Relaxed structures from a DFT study of Ti(NH3)CpCl3 adsorbed on N/Ti-terminated TiN(100)

They can include metastable forms and reference structures, such as a clean host or a free molecule. Learned potentials proposed many of the starting structures, and made any amorphous part.

A slab (C5Cl3H8N61Ti61, net moment 1 μB), relaxed in rev-vdW-DF2 with the first 60 atoms held:
138
Lattice="12.3329 0 0 -5.8037 10.882 0 0 0 25" pbc="T T F"
N 0.01 0 6
Ti 7.627 0.363 6
N 2.912 0.726 6
Ti 10.529 1.088 6
N 5.814 1.451 6
Ti 1.098 1.814 6
N 8.716 2.176 6
Ti 4 2.539 6
N -0.715 2.902 6
Ti 6.902 3.265 6
N 2.186 3.627 6
Ti 9.804 3.99 6
N 5.088 4.353 6
Ti 0.373 4.715 6
N 7.99 5.078 6
Ti 3.275 5.441 6
N -1.441 5.804 6
Ti 6.177 6.167 6
N 1.461 6.529 6
Ti -3.255 6.892 6
N 4.363 7.255 6
Ti -0.353 7.617 6
N 7.265 7.98 6
Ti 2.549 8.343 6
N -2.166 8.706 6
Ti 5.451 9.068 6
N 0.736 9.431 6
Ti -3.98 9.794 6
N 3.637 10.156 6
Ti -1.078 10.519 6
Ti 0.01 0 8.115
N 7.627 0.363 8.115
Ti 2.912 0.726 8.115
N 10.529 1.088 8.115
Ti 5.814 1.451 8.115
N 1.098 1.814 8.115
Ti 8.716 2.176 8.115
N 4 2.539 8.115
Ti -0.715 2.902 8.115
N 6.902 3.265 8.115
Ti 2.186 3.627 8.115
N 9.804 3.99 8.115
Ti 5.088 4.353 8.115
N 0.373 4.715 8.115
Ti 7.99 5.078 8.115
N 3.275 5.441 8.115
Ti -1.441 5.804 8.115
N 6.177 6.167 8.115
Ti 1.461 6.529 8.115
N -3.255 6.892 8.115
Ti 4.363 7.255 8.115
N -0.353 7.617 8.115
Ti 7.265 7.98 8.115
N 2.549 8.343 8.115
Ti -2.166 8.706 8.115
N 5.451 9.068 8.115
Ti 0.736 9.431 8.115
N -3.98 9.794 8.115
Ti 3.637 10.156 8.115
N -1.078 10.519 8.115
N 0.013 0.005 10.244
Ti 7.631 0.363 10.222
N 2.916 0.73 10.247
Ti 10.532 1.088 10.216
N 5.812 1.453 10.248
Ti 1.109 1.832 10.224
N 8.715 2.178 10.245
Ti 3.997 2.565 10.233
N -0.713 2.908 10.247
Ti 6.89 3.273 10.228
Ti 9.803 3.99 10.224
Ti 0.397 4.725 10.233
N 7.99 5.079 10.248
N -1.438 5.803 10.248
Ti 6.166 6.149 10.233
Ti -3.256 6.894 10.222
N 4.358 7.247 10.233
Ti -0.34 7.61 10.228
N 7.261 7.977 10.244
Ti 2.539 8.326 10.231
N -2.165 8.705 10.245
Ti 5.451 9.069 10.218
N 0.736 9.431 10.248
Ti -3.982 9.795 10.217
N 3.636 10.152 10.244
Ti -1.078 10.518 10.224
N 2.187 3.628 10.26
N 5.084 4.354 10.261
Ti 3.263 5.421 10.263
N 1.465 6.526 10.261
Ti 0.01 0 12.233
Ti 2.914 0.724 12.24
Ti 5.816 1.447 12.241
Ti 8.717 2.178 12.236
Ti -0.717 2.903 12.24
Ti 7.991 5.079 12.245
Ti -1.444 5.804 12.242
Ti 4.364 7.26 12.215
Ti 7.271 7.986 12.233
Ti -2.166 8.708 12.237
Ti 0.736 9.432 12.244
Ti 3.639 10.165 12.232
N 1.086 1.794 12.341
N 4.005 2.519 12.345
Ti 2.18 3.617 12.35
Ti 5.093 4.341 12.348
N 0.353 4.712 12.347
Ti 1.451 6.529 12.348
N 7.631 0.363 12.39
N 10.531 1.088 12.389
N 6.917 3.256 12.361
N 9.803 3.991 12.391
N 3.282 5.452 12.405
N 6.184 6.183 12.383
N -3.255 6.895 12.391
N -0.366 7.627 12.364
N 2.56 8.358 12.377
N 5.452 9.07 12.389
N -3.981 9.794 12.39
N -1.077 10.518 12.391
H 5.112 6.784 14.631
H 3.702 7.728 14.731
Cl 2.007 3.334 14.873
Cl 5.228 4.211 14.936
Cl 1.324 6.615 14.938
N 4.327 7.08 15.235
Ti 3.172 5.246 15.852
H 4.745 7.612 16.003
H 4.281 3.186 17.721
H 1.597 3.392 17.729
C 3.712 4.107 17.811
C 2.298 4.216 17.823
H 0.952 5.994 17.845
C 4.253 5.423 17.875
C 1.957 5.585 17.884
H 5.311 5.673 17.876
C 3.16 6.337 17.916
H 3.221 7.422 17.957

A slab (C5Cl3H8N61Ti61, net moment 1 μB), relaxed in rev-vdW-DF2 with the first 60 atoms held:
138
Lattice="12.3329 0 0 -5.8037 10.882 0 0 0 25" pbc="T T F"
N 0.01 0 6
Ti 7.627 0.363 6
N 2.912 0.726 6
Ti 10.529 1.088 6
N 5.814 1.451 6
Ti 1.098 1.814 6
N 8.716 2.176 6
Ti 4 2.539 6
N -0.715 2.902 6
Ti 6.902 3.265 6
N 2.186 3.627 6
Ti 9.804 3.99 6
N 5.088 4.353 6
Ti 0.373 4.715 6
N 7.99 5.078 6
Ti 3.275 5.441 6
N -1.441 5.804 6
Ti 6.177 6.167 6
N 1.461 6.529 6
Ti -3.255 6.892 6
N 4.363 7.255 6
Ti -0.353 7.617 6
N 7.265 7.98 6
Ti 2.549 8.343 6
N -2.166 8.706 6
Ti 5.451 9.068 6
N 0.736 9.431 6
Ti -3.98 9.794 6
N 3.637 10.156 6
Ti -1.078 10.519 6
Ti 0.01 0 8.115
N 7.627 0.363 8.115
Ti 2.912 0.726 8.115
N 10.529 1.088 8.115
Ti 5.814 1.451 8.115
N 1.098 1.814 8.115
Ti 8.716 2.176 8.115
N 4 2.539 8.115
Ti -0.715 2.902 8.115
N 6.902 3.265 8.115
Ti 2.186 3.627 8.115
N 9.804 3.99 8.115
Ti 5.088 4.353 8.115
N 0.373 4.715 8.115
Ti 7.99 5.078 8.115
N 3.275 5.441 8.115
Ti -1.441 5.804 8.115
N 6.177 6.167 8.115
Ti 1.461 6.529 8.115
N -3.255 6.892 8.115
Ti 4.363 7.255 8.115
N -0.353 7.617 8.115
Ti 7.265 7.98 8.115
N 2.549 8.343 8.115
Ti -2.166 8.706 8.115
N 5.451 9.068 8.115
Ti 0.736 9.431 8.115
N -3.98 9.794 8.115
Ti 3.637 10.156 8.115
N -1.078 10.519 8.115
N 0.016 0.003 10.247
Ti 7.632 0.36 10.221
Ti 10.534 1.085 10.221
N 5.81 1.453 10.233
Ti 1.124 1.819 10.232
N 8.714 2.178 10.244
N -0.712 2.9 10.247
Ti 6.887 3.275 10.232
Ti 9.8 3.993 10.222
Ti 0.388 4.706 10.223
N 7.988 5.08 10.247
Ti 3.282 5.416 10.232
N -1.439 5.803 10.244
Ti 6.166 6.148 10.226
N 1.464 6.527 10.246
Ti -3.259 6.894 10.222
N 4.363 7.248 10.247
Ti -0.358 7.619 10.222
N 7.263 7.981 10.247
Ti 2.554 8.341 10.221
N -2.169 8.707 10.247
Ti 5.452 9.068 10.22
N 0.733 9.431 10.244
Ti -3.968 9.812 10.227
N 3.641 10.155 10.245
Ti -1.094 10.528 10.23
N 2.915 0.732 10.261
Ti 3.983 2.55 10.264
N 2.187 3.627 10.26
N 5.084 4.347 10.261
Ti 0.009 0.001 12.241
Ti 5.822 1.444 12.215
Ti 8.726 2.175 12.233
Ti -0.715 2.901 12.239
Ti 7.99 5.078 12.243
Ti -1.442 5.805 12.235
Ti 1.461 6.529 12.239
Ti 4.361 7.257 12.241
Ti 7.264 7.981 12.236
Ti -2.166 8.706 12.243
Ti 0.741 9.422 12.232
Ti 3.64 10.155 12.239
Ti 2.906 0.724 12.349
N 1.08 1.809 12.346
Ti 5.086 4.362 12.348
N 0.352 4.728 12.343
N 3.269 5.46 12.344
N 7.631 0.36 12.392
N 10.529 1.087 12.392
N 4.012 2.533 12.404
N 6.917 3.253 12.385
Ti 2.174 3.635 12.35
N 9.804 3.99 12.391
N 6.185 6.18 12.359
N -3.256 6.893 12.389
N -0.353 7.617 12.391
N 2.55 8.343 12.392
N 5.452 9.068 12.388
N -3.987 9.78 12.36
N -1.06 10.511 12.379
H 6.249 2.213 14.627
H 5.443 0.719 14.716
Cl 2.824 0.583 14.935
Cl 1.891 3.801 14.874
Cl 5.145 4.54 14.936
N 5.694 1.581 15.226
Ti 3.817 2.658 15.85
H 6.313 1.301 15.992
H 1.572 3.587 17.735
H 3.868 4.992 17.731
H 2.183 0.976 17.836
C 2.572 3.172 17.825
C 3.781 3.913 17.816
H 4.855 0.737 17.941
C 4.306 1.675 17.907
C 2.892 1.798 17.878
C 4.862 2.988 17.873
H 5.917 3.248 17.874

A slab (C5Cl3H8N61Ti61, net moment 1 μB), relaxed in rev-vdW-DF2 with the first 60 atoms held:
138
Lattice="12.3329 0 0 -5.8037 10.882 0 0 0 25" pbc="T T F"
N 0.01 0 6
Ti 7.627 0.363 6
N 2.912 0.726 6
Ti 10.529 1.088 6
N 5.814 1.451 6
Ti 1.098 1.814 6
N 8.716 2.176 6
Ti 4 2.539 6
N -0.715 2.902 6
Ti 6.902 3.265 6
N 2.186 3.627 6
Ti 9.804 3.99 6
N 5.088 4.353 6
Ti 0.373 4.715 6
N 7.99 5.078 6
Ti 3.275 5.441 6
N -1.441 5.804 6
Ti 6.177 6.167 6
N 1.461 6.529 6
Ti -3.255 6.892 6
N 4.363 7.255 6
Ti -0.353 7.617 6
N 7.265 7.98 6
Ti 2.549 8.343 6
N -2.166 8.706 6
Ti 5.451 9.068 6
N 0.736 9.431 6
Ti -3.98 9.794 6
N 3.637 10.156 6
Ti -1.078 10.519 6
Ti 0.01 0 8.115
N 7.627 0.363 8.115
Ti 2.912 0.726 8.115
N 10.529 1.088 8.115
Ti 5.814 1.451 8.115
N 1.098 1.814 8.115
Ti 8.716 2.176 8.115
N 4 2.539 8.115
Ti -0.715 2.902 8.115
N 6.902 3.265 8.115
Ti 2.186 3.627 8.115
N 9.804 3.99 8.115
Ti 5.088 4.353 8.115
N 0.373 4.715 8.115
Ti 7.99 5.078 8.115
N 3.275 5.441 8.115
Ti -1.441 5.804 8.115
N 6.177 6.167 8.115
Ti 1.461 6.529 8.115
N -3.255 6.892 8.115
Ti 4.363 7.255 8.115
N -0.353 7.617 8.115
Ti 7.265 7.98 8.115
N 2.549 8.343 8.115
Ti -2.166 8.706 8.115
N 5.451 9.068 8.115
Ti 0.736 9.431 8.115
N -3.98 9.794 8.115
Ti 3.637 10.156 8.115
N -1.078 10.519 8.115
N 0.016 0.003 10.247
Ti 7.632 0.36 10.221
Ti 10.534 1.085 10.221
N 5.81 1.453 10.233
Ti 1.124 1.819 10.232
N 8.714 2.178 10.244
N -0.712 2.9 10.247
Ti 6.887 3.274 10.232
Ti 9.8 3.993 10.222
Ti 0.388 4.706 10.223
N 7.988 5.08 10.247
Ti 3.282 5.415 10.232
N -1.439 5.803 10.244
Ti 6.166 6.148 10.227
N 1.464 6.527 10.247
Ti -3.259 6.894 10.222
N 4.363 7.248 10.247
Ti -0.357 7.619 10.222
N 7.263 7.981 10.247
Ti 2.554 8.34 10.221
N -2.169 8.707 10.247
Ti 5.452 9.068 10.22
N 0.733 9.431 10.244
Ti -3.968 9.812 10.226
N 3.641 10.154 10.245
Ti -1.094 10.528 10.231
N 2.915 0.732 10.261
Ti 3.983 2.55 10.264
N 2.187 3.627 10.26
N 5.084 4.347 10.261
Ti 0.008 0 12.241
Ti 5.822 1.445 12.215
Ti 8.726 2.175 12.233
Ti -0.715 2.901 12.239
Ti 7.99 5.078 12.243
Ti -1.442 5.805 12.235
Ti 1.461 6.529 12.239
Ti 4.362 7.256 12.241
Ti 7.264 7.981 12.236
Ti -2.166 8.706 12.243
Ti 0.741 9.422 12.233
Ti 3.64 10.155 12.239
Ti 2.905 0.723 12.349
N 1.08 1.809 12.345
Ti 5.086 4.361 12.349
N 0.352 4.728 12.343
N 3.27 5.459 12.345
N 7.631 0.36 12.392
N 10.529 1.087 12.392
N 4.012 2.532 12.404
N 6.917 3.253 12.383
Ti 2.174 3.635 12.35
N 9.804 3.99 12.391
N 6.185 6.18 12.36
N -3.256 6.893 12.389
N -0.353 7.617 12.391
N 2.55 8.343 12.392
N 5.452 9.068 12.388
N -3.988 9.78 12.359
N -1.06 10.511 12.382
H 5.404 0.711 14.681
H 6.264 2.177 14.663
Cl 2.803 0.581 14.935
Cl 1.891 3.803 14.875
Cl 5.155 4.52 14.937
N 5.673 1.545 15.227
Ti 3.812 2.649 15.85
H 6.26 1.211 15.996
H 1.662 3.784 17.746
H 2.031 1.125 17.807
C 2.619 3.278 17.832
C 3.889 3.904 17.836
H 4.074 4.972 17.765
H 4.672 0.643 17.912
C 4.21 1.627 17.892
C 2.812 1.878 17.86
C 4.881 2.885 17.878
H 5.955 3.05 17.886
